Relaxed surfaces of Zr32N27O9 (P31m)

Miller indices refer to the conventional cell with roughly a = 11.2 Å, c = 7.9 Å. A slab's termination, or an adsorbate's site, needn't be the most stable one. Unless it was free, the lattice is the bulk crystal's, which may come from another functional.

A (10-10) slab (54 N, 18 O and 64 Zr atoms), relaxed in r2SCAN:
136
Lattice="7.8697 0 0 0 11.1881 0 0 0 34.4431" pbc="T T F"
N 3.998 2.806 7.539
N 1.447 6.338 7.721
O 6.437 10.386 7.737
Zr 5.206 1.014 7.78
Zr 2.703 4.605 7.769
Zr 2.533 7.515 9.019
N 6.578 1.817 9.131
Zr 0.099 5.669 9.118
Zr 5.302 9.275 9.055
N 3.994 11.185 9.133
Zr 2.73 1.966 9.206
Zr 5.236 3.647 9.164
N 1.332 3.796 9.156
N 3.894 5.589 9.156
O 6.555 7.47 9.301
O 1.302 9.307 9.293
Zr 7.81 11.152 9.271
N 1.34 6.602 10.639
N 1.314 0.921 10.722
Zr 0.007 2.722 10.659
N 3.94 8.391 10.711
N 6.511 10.177 10.666
Zr 2.62 10.324 10.731
N 3.935 2.812 10.821
Zr 2.606 4.723 10.841
O 6.55 4.686 10.776
Zr 5.208 6.525 10.774
Zr 5.303 0.904 10.86
Zr 7.868 8.387 10.905
Zr 5.202 3.767 12.328
Zr 2.583 1.77 12.382
N 6.547 1.996 12.398
O 1.339 3.661 12.39
N 3.97 5.598 12.37
Zr 2.618 7.394 12.357
N 6.517 7.492 12.368
N 1.346 9.276 12.374
Zr 5.255 9.393 12.355
N 3.898 11.18 12.359
Zr 5.281 0.881 13.91
Zr 5.236 6.562 13.888
Zr 7.858 8.399 13.916
Zr 2.555 10.287 13.908
N 1.328 0.962 14.04
Zr 0.002 2.698 14.015
N 3.947 2.81 13.997
Zr 2.64 4.744 13.954
N 3.934 8.4 14.012
O 6.493 4.643 14.096
N 1.31 6.568 14.079
N 6.526 10.19 14.101
Zr 7.869 0.067 15.541
N 1.309 3.783 15.523
N 6.53 1.832 15.558
Zr 5.221 3.626 15.639
Zr 0.139 5.591 15.604
N 3.948 5.587 15.599
O 6.514 7.378 15.554
O 1.339 9.345 15.567
Zr 5.181 9.298 15.63
N 3.941 11.169 15.601
Zr 2.591 1.906 15.69
Zr 2.63 7.463 15.694
N 1.303 0.829 17.232
Zr 5.216 1.003 17.167
N 3.959 2.802 17.226
Zr 2.633 4.581 17.181
O 6.503 4.756 17.183
N 1.303 6.423 17.212
N 3.959 8.396 17.217
Zr 5.216 6.597 17.276
Zr 2.633 10.175 17.262
O 6.503 10.35 17.261
Zr 2.63 1.869 18.749
Zr 5.181 3.704 18.813
N 3.941 5.575 18.843
Zr 2.591 7.5 18.753
Zr 5.221 9.22 18.804
Zr 0.139 11.185 18.839
N 3.948 11.181 18.844
O 6.514 1.784 18.889
O 1.339 3.751 18.876
Zr 7.869 5.661 18.902
N 6.53 7.426 18.885
N 1.309 9.377 18.921
N 6.526 4.596 20.342
O 6.493 10.237 20.347
N 1.31 0.974 20.364
N 3.934 2.806 20.431
N 1.328 6.556 20.404
Zr 0.002 8.292 20.428
N 3.947 8.404 20.446
Zr 7.858 2.805 20.527
Zr 2.555 4.693 20.535
Zr 5.281 6.475 20.533
Zr 2.64 10.338 20.489
Zr 5.236 0.968 20.555
N 6.547 7.59 22.046
N 3.97 0.004 22.073
Zr 2.618 1.8 22.087
N 6.517 1.898 22.075
N 1.346 3.682 22.069
Zr 5.255 3.799 22.088
N 3.898 5.586 22.084
Zr 2.583 7.364 22.061
O 1.339 9.255 22.053
Zr 5.202 9.361 22.115
Zr 7.868 2.793 23.538
Zr 5.303 6.498 23.583
N 3.935 8.406 23.622
Zr 2.606 10.317 23.602
Zr 5.208 0.931 23.669
N 3.94 2.797 23.732
Zr 2.62 4.73 23.712
N 1.314 6.515 23.721
O 6.55 10.28 23.667
N 1.34 1.008 23.805
N 6.511 4.583 23.777
Zr 0.007 8.316 23.785
O 6.555 1.876 25.142
O 1.302 3.713 25.15
Zr 7.81 5.558 25.172
Zr 2.73 7.56 25.238
Zr 0.099 0.075 25.325
N 3.994 5.591 25.31
N 6.578 7.411 25.312
Zr 5.236 9.241 25.28
N 1.332 9.39 25.287
N 3.894 11.183 25.287
Zr 2.533 1.921 25.425
Zr 5.302 3.681 25.388
N 1.447 0.744 26.722
O 6.437 4.792 26.706
Zr 5.206 6.608 26.663
Zr 2.703 10.199 26.674
N 3.998 8.4 26.904

A (10-10) slab (54 N, 18 O and 64 Zr atoms), relaxed in r2SCAN with the first 68 atoms held:
136
Lattice="7.8697 0 0 0 11.1881 0 0 0 32.923" pbc="T T F"
N 3.906 0 12.408
Zr 2.554 1.767 12.408
N 6.531 1.976 12.408
O 1.358 3.696 12.408
Zr 5.197 3.779 12.408
N 3.958 5.589 12.408
Zr 2.598 7.363 12.408
N 6.543 7.498 12.408
N 1.331 9.271 12.408
Zr 5.303 9.422 12.408
Zr 5.303 0.883 13.937
Zr 5.235 6.538 13.917
Zr 0.001 8.419 13.932
Zr 2.554 10.305 13.938
Zr 0.001 2.704 14.044
N 3.945 2.81 14.004
Zr 2.635 4.742 13.97
N 3.945 8.401 14.044
N 1.331 0.958 14.068
O 6.511 4.644 14.118
N 1.316 6.566 14.11
N 6.531 10.2 14.119
Zr 0.001 0.065 15.568
N 6.543 1.845 15.604
N 1.316 3.785 15.56
Zr 0.146 5.594 15.638
N 3.959 5.594 15.638
O 6.511 7.385 15.575
O 1.358 9.34 15.609
N 3.945 11.165 15.64
Zr 2.598 1.912 15.721
Zr 5.235 3.631 15.681
Zr 2.635 7.464 15.734
Zr 5.197 9.299 15.681
Zr 5.235 1.018 17.189
Zr 2.635 4.576 17.21
O 6.511 4.753 17.22
N 1.316 6.431 17.244
N 3.958 8.394 17.248
N 1.316 0.837 17.262
N 3.958 2.8 17.257
Zr 5.235 6.612 17.316
Zr 2.635 10.17 17.296
O 6.511 10.347 17.285
Zr 2.635 1.87 18.772
Zr 5.197 3.705 18.825
Zr 2.598 7.506 18.785
Zr 5.235 9.225 18.825
Zr 0.146 0 18.868
N 3.959 0 18.868
O 6.511 1.791 18.93
O 1.358 3.746 18.897
N 3.945 5.571 18.866
Zr 0.001 5.659 18.937
N 6.543 7.439 18.901
N 1.316 9.379 18.945
N 1.316 0.972 20.396
N 6.531 4.606 20.386
N 1.331 6.552 20.437
O 6.511 10.238 20.388
N 3.945 2.807 20.461
Zr 0.001 8.298 20.461
N 3.945 8.404 20.502
Zr 2.635 10.336 20.535
Zr 5.235 0.944 20.589
Zr 0.001 2.825 20.573
Zr 2.554 4.711 20.567
Zr 5.303 6.477 20.568
Zr 5.04 6.48 7.518
Zr 2.688 4.657 7.59
Zr 2.63 10.273 7.634
N 1.411 0.67 7.741
Zr 5.225 0.981 7.725
N 3.977 2.786 7.65
N 1.367 6.313 7.745
N 3.999 8.363 7.664
O 6.481 10.411 7.774
O 6.435 4.961 7.874
Zr 2.527 1.904 9.005
Zr 2.57 7.435 8.996
Zr 5.316 9.287 9.028
Zr 5.279 3.674 9.073
Zr 0.127 5.559 9.13
Zr 7.847 0.085 9.194
N 6.529 1.852 9.175
N 1.344 3.77 9.209
N 3.945 5.601 9.16
O 1.398 9.329 9.175
N 3.937 11.155 9.154
O 6.502 7.443 9.278
N 1.381 0.976 10.735
N 1.322 6.58 10.696
N 6.509 10.179 10.695
Zr 5.262 0.905 10.843
Zr 7.854 2.715 10.776
N 3.952 2.82 10.79
O 6.468 4.632 10.756
Zr 2.662 4.741 10.786
N 3.947 8.395 10.756
Zr 2.602 10.28 10.848
Zr 5.219 6.566 10.883
Zr 0.014 8.39 10.911
Zr 2.619 1.789 22.128
N 6.54 1.943 22.099
N 1.327 3.668 22.099
Zr 5.257 3.821 22.149
N 3.898 5.585 22.118
Zr 2.621 7.396 22.114
N 6.549 7.588 22.076
O 1.369 9.271 22.063
N 3.984 11.185 22.149
Zr 5.176 9.325 22.159
Zr 5.301 0.976 23.694
Zr 0.023 2.737 23.68
Zr 2.552 4.687 23.7
Zr 5.233 6.552 23.711
Zr 0.018 8.359 23.732
N 3.945 8.433 23.724
O 6.483 10.186 23.68
N 1.393 0.979 23.842
N 3.947 2.814 23.776
N 6.483 4.577 23.82
Zr 2.695 10.317 23.773
N 1.343 6.595 23.854
O 6.731 1.655 25.127
O 1.2 3.799 25.139
Zr 7.748 5.598 25.064
N 4.015 0.061 25.237
N 6.588 7.49 25.212
N 1.3 9.364 25.175
N 3.845 5.618 25.292
Zr 2.729 7.584 25.253
Zr 5.344 9.244 25.316
Zr 0.281 0.024 25.43
Zr 4.992 3.964 25.43
Zr 2.815 1.719 25.45

A (0001) slab (54 N, 18 O and 64 Zr atoms), relaxed in r2SCAN with the first 56 atoms held:
136
Lattice="11.1881 0 0 -5.594 9.6891 0 0 0 30.7394" pbc="T T F"
Zr 7.409 0 12.696
Zr 4.65 1.508 12.734
Zr 1.889 3.273 12.696
Zr 7.557 3.272 12.734
Zr -1.018 4.781 12.734
Zr 4.576 4.908 12.734
Zr -3.705 6.417 12.696
Zr 1.963 6.417 12.734
Zr -0.944 8.181 12.734
Zr 1.766 0 12.802
Zr -0.883 1.529 12.802
Zr 4.711 8.16 12.802
N 3.69 0 14.042
N 9.213 0 14.03
N 0.988 1.711 14.03
O 6.544 1.71 14.01
N -1.845 3.196 14.042
O 3.803 3.167 14.01
O 6.436 4.812 14.01
O 0.841 4.877 14.01
O -1.791 6.522 14.01
N 3.749 6.493 14.042
N -4.606 7.978 14.03
O 0.95 7.979 14.01
Zr 2.769 1.524 15.37
Zr 8.484 1.636 15.37
Zr -0.065 3.16 15.37
Zr 5.529 6.529 15.37
Zr 2.89 8.053 15.37
Zr -2.825 8.165 15.37
Zr 5.594 3.23 15.515
Zr 0 6.459 15.515
N 1.917 0 16.7
O 7.492 0 16.727
N -0.958 1.66 16.7
N 4.622 1.702 16.685
O 1.848 3.201 16.727
N 7.403 3.152 16.685
N 4.757 4.836 16.685
N -0.837 4.854 16.685
O -3.746 6.488 16.727
N 1.809 6.537 16.685
N -0.972 7.987 16.685
N 4.636 8.029 16.7
Zr 9.421 0 17.922
Zr 0.883 1.53 17.922
Zr -4.711 8.159 17.922
Zr 3.825 0 17.967
Zr 6.446 1.562 18.004
Zr -1.912 3.312 17.967
Zr 3.724 3.326 18.004
Zr 6.612 4.801 18.004
Zr 1.018 4.888 18.004
Zr -1.87 6.363 18.004
Zr 3.682 6.377 17.967
Zr 0.852 8.127 18.004
Zr 5.594 3.23 7.672
Zr 8.401 1.549 7.804
Zr 2.735 1.639 7.804
Zr 0 6.459 7.806
Zr 5.646 6.501 7.804
N 4.599 1.626 8.732
N 7.48 3.17 8.732
N 4.703 4.893 8.732
O 7.532 0.037 8.904
N 1.93 0.128 8.878
N 10.112 1.607 8.878
O 1.86 3.148 8.904
N -0.862 4.966 8.858
N 1.724 6.46 8.858
O 7.39 6.504 8.904
N -0.862 7.952 8.858
N 4.74 7.954 8.878
Zr -1.851 3.349 10.043
Zr 3.619 6.412 10.043
Zr -1.768 9.618 10.043
Zr 0.786 1.6 10.128
Zr 6.417 1.624 10.125
Zr 3.792 3.32 10.125
Zr 6.573 4.745 10.125
Zr 0.979 4.793 10.127
Zr -1.932 6.445 10.127
Zr 0.954 8.14 10.127
Zr -4.602 8.208 10.128
Zr 3.815 9.57 10.128
N 0 0 11.424
N -2.787 4.848 11.427
N 2.789 4.851 11.427
N -0.002 9.679 11.427
N 8.35 1.584 11.468
N 2.791 1.666 11.468
N -0.026 3.237 11.462
N 5.641 6.439 11.468
N 0 6.459 11.455
N 2.804 8.048 11.462
N -2.778 8.094 11.462
N 5.594 3.23 11.553
N 0 6.459 19.246
N 0 0 19.267
N 2.815 1.643 19.303
N 8.358 1.616 19.303
N -0.014 3.243 19.289
N 5.594 3.23 19.298
N 5.61 6.43 19.303
N -2.779 8.08 19.289
N 2.793 8.055 19.289
N 5.579 0.058 19.369
N 2.855 4.829 19.369
N 8.349 4.803 19.369
Zr 7.44 0.019 20.545
Zr 1.89 3.236 20.545
Zr 7.451 6.434 20.545
Zr 1.776 0.107 20.625
Zr 10.207 1.484 20.625
Zr -0.996 4.896 20.575
Zr 1.852 6.378 20.575
Zr -0.856 8.104 20.575
Zr 4.799 8.098 20.625
Zr 4.623 1.53 20.761
Zr 7.551 3.238 20.761
Zr 4.608 4.921 20.761
O 6.521 1.616 21.626
O 3.733 3.233 21.626
O 6.528 4.84 21.626
N 0.858 1.755 21.861
N -1.764 3.219 21.889
O 0.87 4.764 21.877
O -1.903 6.554 21.877
N 3.688 6.552 21.889
N -4.503 8.069 21.861
O 1.033 8.06 21.877
N -1.924 9.607 21.889
N 3.645 9.554 21.861
Zr -0.034 3.205 22.901
Zr -2.801 8.116 22.901
Zr 2.835 8.057 22.901

A (11-20) slab (54 N, 18 O and 64 Zr atoms), relaxed in r2SCAN with the first 68 atoms held:
136
Lattice="7.8697 0 0 0 19.3783 0 0 0 27.0864" pbc="T T F"
Zr 5.235 4.908 11.126
Zr 5.235 14.47 11.126
Zr 5.235 1.508 11.2
N 1.316 1.702 11.172
N 1.331 8.029 11.186
N 1.331 11.349 11.186
N 1.316 17.677 11.172
Zr 5.235 17.87 11.2
N 1.316 4.836 11.307
Zr 5.303 8.16 11.261
Zr 5.303 11.218 11.261
N 1.316 14.543 11.307
N 3.958 0 12.15
Zr 0.146 3.23 12.144
N 3.959 3.23 12.144
Zr 0.001 6.529 12.08
N 3.906 9.689 12.144
Zr 0.001 12.849 12.08
Zr 0.146 16.149 12.144
N 3.959 16.149 12.144
N 3.945 6.458 12.167
N 3.945 12.921 12.167
Zr 2.635 1.562 12.996
O 6.511 4.812 12.986
Zr 2.554 8.159 13.028
Zr 2.554 11.219 13.028
O 6.511 14.566 12.986
Zr 2.635 17.816 12.996
O 6.511 1.71 13.094
N 6.531 7.978 13.132
N 6.531 11.4 13.132
O 6.511 17.669 13.094
Zr 2.635 4.801 13.163
Zr 2.635 14.577 13.163
Zr 5.303 9.689 13.91
O 1.358 0 14.042
Zr 5.197 0 13.96
N 1.316 3.152 13.954
Zr 5.197 6.417 14.034
O 1.358 6.488 13.992
O 1.358 12.89 13.992
Zr 5.197 12.962 14.034
N 1.316 16.226 13.954
Zr 5.235 3.272 14.107
N 1.331 9.689 14.061
Zr 5.235 16.106 14.107
N 3.945 1.596 14.928
N 3.958 4.849 14.939
N 3.945 8.053 14.931
Zr 0.001 8.165 14.913
Zr 0.001 11.213 14.913
N 3.945 11.325 14.931
N 3.958 14.529 14.939
N 3.945 17.783 14.928
Zr 0.001 1.636 15.034
Zr 0.001 17.742 15.034
N 6.531 0 15.763
Zr 2.598 3.312 15.826
N 6.543 9.689 15.835
Zr 2.598 16.066 15.826
N 6.543 3.196 15.893
Zr 2.635 6.363 15.868
O 6.511 6.522 15.947
O 6.511 12.856 15.947
Zr 2.635 13.015 15.868
N 6.543 16.182 15.893
Zr 2.554 0 15.972
Zr 2.598 9.689 15.969
N 6.434 1.686 7.762
O 6.409 8.106 7.757
O 6.409 11.273 7.757
N 6.434 17.692 7.762
Zr 5.353 0 8.309
Zr 5.252 9.689 8.441
Zr 5.269 3.168 8.582
Zr 5.277 6.512 8.624
Zr 5.277 12.866 8.624
Zr 5.269 16.211 8.582
N 1.2 0 8.665
O 1.192 9.689 8.698
Zr 0.052 1.521 9.245
N 3.893 4.845 9.199
N 3.893 14.534 9.199
Zr 0.052 17.857 9.245
N 3.977 1.673 9.323
N 3.948 8.06 9.326
N 3.948 11.318 9.326
N 3.977 17.705 9.323
Zr 7.819 8.129 9.434
Zr 7.819 11.25 9.434
N 6.547 0 10.105
Zr 2.605 9.689 10.247
N 6.537 9.689 10.166
Zr 2.656 0 10.252
O 6.51 3.158 10.344
Zr 2.732 3.339 10.281
Zr 2.741 6.36 10.315
N 6.583 6.486 10.28
N 6.583 12.892 10.28
Zr 2.741 13.019 10.315
Zr 2.732 16.039 10.281
O 6.51 16.22 10.344
Zr 5.154 1.507 16.803
N 1.298 1.666 16.811
N 1.313 7.996 16.793
Zr 5.149 8.184 16.793
Zr 5.149 11.194 16.793
N 1.313 11.382 16.793
N 1.298 17.712 16.811
Zr 5.154 17.871 16.803
Zr 5.2 4.753 16.857
Zr 5.2 14.626 16.857
N 1.327 4.859 16.958
N 1.327 14.519 16.958
Zr 0.021 3.268 17.657
Zr 0.021 16.11 17.657
N 3.921 3.191 17.766
Zr 0.086 6.433 17.788
N 3.929 6.465 17.769
Zr 0.086 12.945 17.788
N 3.929 12.913 17.769
N 3.921 16.187 17.766
N 3.959 0 17.874
N 4.03 9.689 17.864
O 6.681 4.876 18.349
O 6.681 14.503 18.349
Zr 2.59 1.67 18.471
Zr 2.624 8.021 18.489
Zr 2.624 11.357 18.489
Zr 2.59 17.708 18.471
Zr 2.565 4.895 18.726
Zr 2.565 14.483 18.726
O 1.442 3.23 19.325
N 1.439 6.489 19.332
N 1.439 12.889 19.332
O 1.442 16.149 19.325

A (10-11) slab (54 N, 18 O and 64 Zr atoms), relaxed in r2SCAN with the first 44 atoms held:
136
Lattice="11.1881 0 0 5.594 12.4825 0 0 0 26.3068" pbc="T T F"
N 10.23 2.128 11.625
N 4.622 2.15 11.586
Zr 3.724 4.243 11.586
Zr 9.276 4.209 11.566
Zr 7.483 8.257 11.626
N 8.388 6.259 11.653
N 13.982 6.252 11.658
Zr 13.151 8.281 11.656
N 6.582 10.31 11.677
O 12.138 10.299 11.661
Zr 4.576 7.11 12.607
O 9.397 9.167 12.58
N 14.937 9.165 12.623
Zr 8.363 11.3 12.599
N 1.917 0.839 12.671
O 7.492 0.856 12.692
Zr 12.071 2.798 12.655
Zr 6.446 2.874 12.698
N 5.594 5.003 12.675
N 11.211 4.996 12.662
Zr 10.17 7.011 12.687
Zr 14.078 11.213 12.67
Zr 9.421 1.61 13.62
Zr 7.557 5.84 13.638
Zr 13.077 5.817 13.609
O 12.03 7.891 13.617
Zr 5.529 10.03 13.631
Zr 3.825 1.638 13.655
N 8.378 3.726 13.694
N 2.787 3.757 13.669
O 6.436 7.84 13.658
N 10.216 11.991 13.732
N 15.824 12.033 13.718
Zr 11.188 10.068 13.788
Zr 0.883 0.422 14.585
N 12.997 10.866 14.646
Zr 6.446 0.449 14.668
N 5.599 2.495 14.71
N 11.188 2.463 14.67
Zr 4.65 4.471 14.75
O 3.803 6.563 14.695
N 9.343 6.606 14.702
O 7.442 10.854 14.71
Zr 10.305 4.531 14.79
O 6.451 2.873 7.633
O 12.147 2.864 7.613
N 4.835 6.975 7.637
N 10.366 7.005 7.62
N 8.479 11.437 7.62
N 14.071 11.398 7.636
Zr 2.094 1.049 7.719
Zr 7.72 1.057 7.741
Zr 9.393 9.188 7.711
Zr 14.946 9.28 7.72
Zr 5.767 5.031 7.832
Zr 11.383 5.041 7.779
N 5.555 9.987 8.507
N 11.139 10.005 8.511
N 9.415 1.608 8.595
O 7.425 5.925 8.617
N 12.963 5.902 8.617
O 3.788 1.582 8.653
Zr 6.422 7.998 8.664
Zr 12.022 7.958 8.658
Zr 10.188 11.958 8.772
Zr 15.803 11.999 8.788
N 1.031 0.529 9.378
O 6.518 0.478 9.426
N 4.683 4.561 9.548
Zr 3.634 6.564 9.512
Zr 9.287 6.573 9.538
Zr 7.334 10.825 9.542
Zr 12.939 10.787 9.453
Zr 11.069 2.458 9.579
N 10.358 4.584 9.553
N 8.378 8.726 9.61
N 14.001 8.741 9.611
Zr 5.605 2.58 9.654
Zr 8.442 1.282 10.641
N 5.612 7.506 10.635
N 11.166 7.491 10.632
Zr 4.67 9.648 10.628
Zr 10.216 9.6 10.57
N 9.237 11.64 10.624
N 14.763 11.643 10.615
Zr 2.837 1.208 10.735
O 1.835 3.301 10.691
N 7.406 3.273 10.69
Zr 6.573 5.362 10.684
Zr 12.181 5.434 10.683
Zr 7.427 3.267 15.632
O 6.53 5.429 15.587
N 12.193 5.469 15.613
N 2.81 1.224 15.744
N 8.378 1.251 15.705
Zr 1.8 3.376 15.675
Zr 11.121 7.421 15.674
Zr 5.596 7.566 15.701
N 10.352 9.549 15.688
N 4.789 9.565 15.707
Zr 14.905 11.586 15.732
Zr 9.35 11.577 15.755
Zr 8.493 6.251 16.739
N 5.604 12.474 16.745
N 11.164 12.461 16.736
Zr 4.673 2.172 16.763
Zr 10.339 2.159 16.842
N 9.234 4.131 16.768
N 3.685 4.154 16.801
Zr 2.765 6.172 16.815
Zr 12.236 10.407 16.778
N 7.329 8.195 16.902
O 12.99 8.252 16.912
Zr 6.622 10.378 16.899
Zr 9.343 9.187 17.534
N 4.671 7.173 17.586
Zr 14.958 9.235 17.569
Zr 7.529 0.725 17.692
Zr 1.945 0.773 17.661
O 6.553 2.826 17.712
N 12.194 2.787 17.73
N 10.178 7.099 17.705
N 8.417 11.237 17.846
N 13.979 11.211 17.852
Zr 8.2 3.702 18.516
Zr 2.535 3.812 18.56
Zr 6.286 7.644 18.636
Zr 11.846 7.63 18.631
Zr 15.749 11.968 18.625
O 3.592 1.713 18.665
N 9.152 1.742 18.699
O 7.44 5.791 18.718
N 13.091 5.851 18.72
N 5.465 9.818 18.71
N 11.069 9.838 18.713
Zr 10.263 11.812 18.65

A (2-1-11) slab (54 N, 18 O and 64 Zr atoms), relaxed in r2SCAN with the first 68 atoms held:
136
Lattice="13.6786 0 0 -0.0478 13.6786 0 0 0 22.0174" pbc="T T F"
N 9.152 2.315 6.136
N 2.283 9.16 6.136
O 11.419 4.499 6.153
O 4.459 11.434 6.153
N 11.49 0.024 6.334
N 6.884 4.595 6.329
N 4.571 6.9 6.329
N 11.506 9.104 6.326
N -0.017 11.49 6.334
N 9.063 11.538 6.326
N 4.703 2.221 6.384
O 13.53 2.308 6.433
Zr 4.518 4.534 6.442
N 2.204 4.711 6.384
N 9.169 6.659 6.398
N 13.6 6.788 6.377
Zr 6.884 6.908 6.392
N 6.627 9.192 6.398
Zr 11.297 11.337 6.426
O 2.261 13.538 6.433
N 6.741 13.624 6.377
Zr 13.607 13.655 6.404
Zr 4.608 0.085 6.501
Zr 9.124 0.102 6.487
Zr 6.946 2.287 6.471
Zr 11.308 2.298 6.521
Zr 9.123 4.471 6.502
Zr 0.069 4.608 6.501
Zr 2.263 6.954 6.471
Zr 11.295 7.018 6.456
Zr 0.07 9.124 6.487
Zr 4.439 9.139 6.502
Zr 2.259 11.316 6.521
Zr 6.979 11.32 6.456
N 0.037 0.038 8.525
N 4.537 0.088 8.589
N 11.406 2.247 8.638
N 6.853 2.302 8.645
Zr 9.193 2.271 8.554
Zr 4.562 2.365 8.572
N 0.072 4.538 8.589
Zr 2.349 4.57 8.572
N 4.563 4.579 8.649
Zr 6.754 4.641 8.614
Zr 4.617 6.77 8.614
N 2.278 6.861 8.645
N 6.831 6.854 8.591
Zr 9.051 6.924 8.609
O 11.396 6.901 8.644
Zr 6.892 9.075 8.609
Zr 2.239 9.2 8.554
Zr 11.295 9.167 8.551
Zr 9.127 11.327 8.551
N 2.207 11.414 8.638
O 6.861 11.42 8.644
N 11.35 11.39 8.614
Zr 6.788 0.01 8.708
N 9.122 0.006 8.656
O 2.293 2.301 8.685
Zr 13.626 2.265 8.707
O 9.01 4.554 8.664
Zr -0.014 6.788 8.708
O 4.523 9.026 8.664
N -0.026 9.122 8.656
N 9.085 9.117 8.685
Zr 13.599 11.48 8.704
Zr 2.218 13.634 8.707
Zr 11.432 13.639 8.704
Zr 11.416 2.293 10.841
Zr 2.253 11.424 10.841
Zr 9.065 0.051 10.856
Zr 2.214 2.221 10.948
Zr 6.857 2.205 10.921
N 4.561 2.293 10.911
O 9.123 2.312 10.872
N 13.636 2.331 10.905
O 6.831 4.509 10.912
N 2.277 4.569 10.911
Zr 4.556 4.572 10.898
Zr 13.612 4.609 10.858
O 4.485 6.847 10.912
N 9.142 6.779 10.912
Zr 11.403 6.804 10.917
Zr 2.181 6.864 10.921
Zr 0.019 9.065 10.856
O 2.28 9.131 10.872
N 11.394 9.117 10.922
N 6.747 9.166 10.912
Zr 6.764 11.427 10.917
N 9.077 11.426 10.922
Zr 11.379 11.419 10.852
N 2.283 13.644 10.905
Zr 4.561 13.628 10.858
N 11.329 0.016 10.982
N 11.353 4.541 11.049
Zr 9.132 4.591 11.004
N 13.629 6.853 10.981
Zr 4.559 9.148 11.004
Zr 9.02 9.051 10.975
N -0.024 11.329 10.982
N 4.501 11.369 11.049
N 6.805 13.652 10.981
Zr 2.244 0.072 13.024
Zr 0.064 2.244 13.024
Zr 13.634 11.476 13.035
Zr 11.429 13.674 13.035
Zr 6.771 0.09 13.103
Zr 4.458 2.294 13.072
O 11.507 2.272 13.133
Zr 6.888 4.441 13.076
Zr 2.279 4.466 13.072
Zr 0.066 6.772 13.103
Zr 4.417 6.903 13.076
Zr 9.071 6.907 13.061
Zr 6.876 9.095 13.061
Zr 11.253 9.124 13.067
O 13.49 9.13 13.094
Zr 9.085 11.285 13.067
O 2.231 11.515 13.133
O 9.083 13.522 13.094
N 6.7 2.312 13.173
N 4.564 4.58 13.214
Zr 11.265 4.571 13.173
N 13.649 4.571 13.221
N 9.078 4.697 13.21
N 2.289 6.708 13.173
N 11.363 6.793 13.211
N 4.665 9.095 13.21
Zr 4.532 11.281 13.173
N 6.753 11.386 13.211
N 11.397 11.437 13.199
N 4.523 13.665 13.221
N 2.248 2.256 13.336
N 13.6 13.648 13.334
O 6.803 6.827 13.364
N 9.073 9.105 13.391

A (2-1-11) slab (54 N, 18 O and 64 Zr atoms), relaxed in r2SCAN with the first 68 atoms held:
136
Lattice="13.6786 0 0 -0.0478 13.6786 0 0 0 22.0174" pbc="T T F"
N 9.082 9.114 6.13
N 2.245 2.253 6.179
O 6.81 6.834 6.167
N 13.606 13.653 6.182
N 6.697 2.331 6.324
N 4.574 4.59 6.322
N 13.653 4.557 6.284
N 9.081 4.705 6.333
N 2.308 6.705 6.324
N 11.369 6.795 6.308
N 4.673 9.098 6.333
N 6.755 11.393 6.308
N 11.393 11.433 6.301
N 4.51 13.669 6.284
Zr 6.755 0.082 6.425
Zr 4.455 2.301 6.44
O 11.511 2.289 6.372
Zr 2.286 4.463 6.44
Zr 11.277 4.559 6.363
Zr 0.058 6.755 6.425
Zr 11.258 9.134 6.447
O 13.498 9.135 6.417
Zr 4.519 11.293 6.363
Zr 9.095 11.29 6.447
O 2.248 11.519 6.372
O 9.088 13.53 6.417
Zr 2.246 0.072 6.482
Zr 0.064 2.246 6.482
Zr 6.881 4.459 6.451
Zr 4.435 6.896 6.451
Zr 9.087 6.918 6.468
Zr 6.886 9.112 6.468
Zr 13.629 11.484 6.482
Zr 11.437 13.669 6.482
Zr 6.815 2.202 8.533
N 11.34 4.529 8.527
Zr 9.187 4.644 8.522
Zr 2.179 6.822 8.533
Zr 9.034 9.065 8.543
Zr 4.612 9.204 8.522
N 4.49 11.356 8.527
N 6.857 0.011 8.595
N 11.292 0.029 8.577
Zr 2.192 2.199 8.567
N 4.549 2.305 8.611
N 13.661 2.334 8.616
O 6.856 4.458 8.62
N 2.289 4.557 8.611
N 9.175 6.797 8.636
Zr 11.452 6.781 8.604
N -0.013 6.857 8.595
O 4.434 6.872 8.62
N 11.392 9.114 8.609
Zr 13.639 9.05 8.615
N 6.765 9.199 8.636
N -0.01 11.292 8.577
N 9.074 11.424 8.609
Zr 6.741 11.476 8.604
N 2.286 13.669 8.616
Zr 9.002 13.67 8.615
O 9.098 2.313 8.708
Zr 11.467 2.258 8.659
Zr 4.535 4.551 8.675
Zr 13.609 4.623 8.66
O 2.281 9.106 8.708
Zr 2.218 11.475 8.659
Zr 11.432 11.472 8.654
Zr 4.576 13.625 8.66
Zr 6.809 0.063 10.835
Zr 13.653 2.29 10.802
Zr 0.039 6.809 10.835
N 9.085 9.117 10.843
Zr 13.617 11.426 10.817
Zr 2.242 13.661 10.802
Zr 11.378 13.657 10.817
N 11.439 2.249 10.888
O 2.261 2.269 10.873
N 6.827 2.302 10.861
Zr 4.527 2.364 10.912
Zr 2.348 4.535 10.912
N 4.562 4.578 10.931
Zr 6.758 4.607 10.92
O 9.026 4.59 10.877
N 2.278 6.835 10.861
Zr 4.583 6.774 10.92
Zr 9.048 6.951 10.864
O 4.559 9.042 10.877
Zr 6.919 9.072 10.864
N 13.628 9.111 10.867
Zr 11.277 9.154 10.862
Zr 9.115 11.309 10.862
N 2.209 11.446 10.888
N 9.063 13.66 10.867
N 4.538 0.084 10.979
Zr 9.175 2.289 10.982
N 0.068 4.538 10.979
N 6.835 6.859 11.004
O 11.395 6.875 10.981
Zr 2.257 9.183 10.982
O 6.836 11.419 10.981
N 11.35 11.39 10.99
N 0.027 0.027 11.091
Zr 4.599 0.113 13.042
Zr 9.124 0.104 13.028
Zr 11.304 2.298 13.002
Zr 9.128 4.477 13.023
Zr 0.097 4.599 13.042
Zr 0.072 9.124 13.028
Zr 4.445 9.144 13.023
Zr 2.259 11.312 13.002
N 4.7 2.237 13.139
Zr 6.946 2.305 13.052
O 13.525 2.308 13.101
Zr 4.513 4.529 13.1
N 2.221 4.708 13.139
N 9.176 6.674 13.091
Zr 6.881 6.905 13.147
Zr 2.28 6.954 13.052
Zr 11.303 6.993 13.077
N 11.499 9.087 13.129
N 6.642 9.199 13.091
Zr 6.953 11.327 13.077
Zr 11.293 11.332 13.094
N 9.047 11.531 13.129
O 2.26 13.533 13.101
Zr 13.606 13.653 13.139
N 11.469 0.014 13.195
N 6.881 4.612 13.208
N 13.602 6.78 13.165
N 4.588 6.897 13.208
N -0.026 11.469 13.195
N 6.733 13.625 13.165
N 9.151 2.32 13.403
O 11.406 4.527 13.383
N 2.287 9.159 13.403
O 4.487 11.422 13.383
